Relaxed crystal structures

RuI3 (Pmmn), relaxed in r2SCAN+rVV10:
{"group": "Pmmn", "origin": 2, "cell": {"a": 6.218, "b": 12.136, "c": 7.01}, "sites": [["Ru", "4f", 0.0277, 0.25, 0.2421], ["I", "2a", 0.25, 0.25, 0.9211], ["I", "2b", 0.25, 0.75, 0.4551], ["I", "4e", 0.25, 0.0887, 0.4017], ["I", "4e", 0.25, 0.5993, 0.9092]]}

NaLiAuBi (Pmmn), relaxed in r2SCAN+rVV10:
{"group": "Pmmn", "origin": 2, "cell": {"a": 5.656, "b": 8.849, "c": 7.473}, "sites": [["Au", "4f", 0.0021, 0.25, 0.2829], ["Bi", "2a", 0.25, 0.25, 0.6093], ["Bi", "2b", 0.25, 0.75, 0.0335], ["Li", "4e", 0.25, 0.0806, 0.9629], ["Na", "4e", 0.25, 0.5588, 0.4018]]}

NaLiAuSb (Pmmn), relaxed in r2SCAN+rVV10:
{"group": "Pmmn", "origin": 2, "cell": {"a": 5.656, "b": 8.696, "c": 7.335}, "sites": [["Au", "4f", 0.0016, 0.25, 0.2809], ["Sb", "2a", 0.25, 0.25, 0.596], ["Sb", "2b", 0.25, 0.75, 0.0254], ["Li", "4e", 0.25, 0.0763, 0.9358], ["Na", "4e", 0.25, 0.5626, 0.3944]]}

KNaZnSn (Pmmn), relaxed in r2SCAN+rVV10:
{"group": "Pmmn", "origin": 2, "cell": {"a": 5.889, "b": 10.229, "c": 8.065}, "sites": [["Zn", "4f", -0.0042, 0.25, 0.2872], ["Sn", "2a", 0.25, 0.25, 0.5478], ["Sn", "2b", 0.25, 0.75, 0.9791], ["Na", "4e", 0.25, 0.0843, 0.9116], ["K", "4e", 0.25, 0.5677, 0.3665]]}

KNaZnPb (Pmmn), relaxed in r2SCAN+rVV10:
{"group": "Pmmn", "origin": 2, "cell": {"a": 5.908, "b": 10.317, "c": 8.157}, "sites": [["Zn", "4f", -0.0052, 0.25, 0.2866], ["Pb", "2a", 0.25, 0.25, 0.5541], ["Pb", "2b", 0.25, 0.75, 0.9881], ["Na", "4e", 0.25, 0.0829, 0.9144], ["K", "4e", 0.25, 0.5658, 0.3679]]}

Na4Zn2SnGe (Pmmn), relaxed in r2SCAN+rVV10:
{"group": "Pmmn", "origin": 2, "cell": {"a": 5.51, "b": 9.296, "c": 7.573}, "sites": [["Zn", "4f", -0.0045, 0.25, 0.2366], ["Sn", "2a", 0.25, 0.25, 0.5226], ["Ge", "2b", 0.25, 0.75, 0.0261], ["Na", "4e", 0.25, 0.0727, 0.8987], ["Na", "4e", 0.25, 0.576, 0.3878]]}

KNaZnGe (Pmmn), relaxed in r2SCAN+rVV10:
{"group": "Pmmn", "origin": 2, "cell": {"a": 5.712, "b": 9.821, "c": 7.601}, "sites": [["Zn", "4f", 0, 0.25, 0.2726], ["Ge", "2a", 0.25, 0.25, 0.5255], ["Ge", "2b", 0.25, 0.75, 0.9812], ["Na", "4e", 0.25, 0.083, 0.9038], ["K", "4e", 0.25, 0.5749, 0.3729]]}

K2Na2Zn2PbGe (Pmmn), relaxed in r2SCAN+rVV10:
{"group": "Pmmn", "origin": 2, "cell": {"a": 5.81, "b": 10.086, "c": 7.859}, "sites": [["Zn", "4f", 0.0092, 0.25, 0.2986], ["Ge", "2a", 0.25, 0.25, 0.5463], ["Pb", "2b", 0.25, 0.75, 0.9782], ["Na", "4e", 0.25, 0.0851, 0.9033], ["K", "4e", 0.25, 0.5692, 0.374]]}
